Relaxed crystal structures

Cd2HfO4 (C2/m), relaxed in r2SCAN:
{"group": "C2/m", "cell": {"a": 11.13, "b": 3.277, "c": 5.734, "beta": 115.02}, "sites": [["Cd", "4i", 0.3173, 0, 0.3336], ["Hf", "2a", 0, 0, 0], ["O", "4i", 0.1206, 0, 0.3867], ["O", "4i", 0.3857, 0, 0.0336]]}

Cd2ZrO4 (C2/m), relaxed in r2SCAN:
{"group": "C2/m", "cell": {"a": 11.174, "b": 3.306, "c": 5.724, "beta": 115.03}, "sites": [["Cd", "4i", 0.3165, 0, 0.3328], ["Zr", "2a", 0, 0, 0], ["O", "4i", 0.1215, 0, 0.3897], ["O", "4i", 0.3852, 0, 0.0332]]}

Zn2ZrO4 (C2/m), relaxed in r2SCAN:
{"group": "C2/m", "cell": {"a": 11.052, "b": 3.276, "c": 5.213, "beta": 107.21}, "sites": [["Zn", "4i", 0.3345, 0, 0.4082], ["Zr", "2a", 0, 0, 0], ["O", "4i", 0.1452, 0, 0.3695], ["O", "4i", 0.415, 0, 0.1355]]}

Zn2TiO4 (C2/m), relaxed in r2SCAN:
{"group": "C2/m", "cell": {"a": 10.547, "b": 3.067, "c": 5.178, "beta": 109.95}, "sites": [["Zn", "4i", 0.3303, 0, 0.3797], ["Ti", "2a", 0, 0, 0], ["O", "4i", 0.1348, 0, 0.3697], ["O", "4i", 0.4053, 0, 0.0987]]}
